Relaxed crystal structures

MnRhAs (F-43m), relaxed in PBE:
{"group": "F-43m", "cell": {"a": 5.828}, "sites": [["As", "4a", 0, 0, 0], ["Mn", "4b", 0.5, 0.5, 0.5], ["Rh", "4c", 0.25, 0.25, 0.25]]}
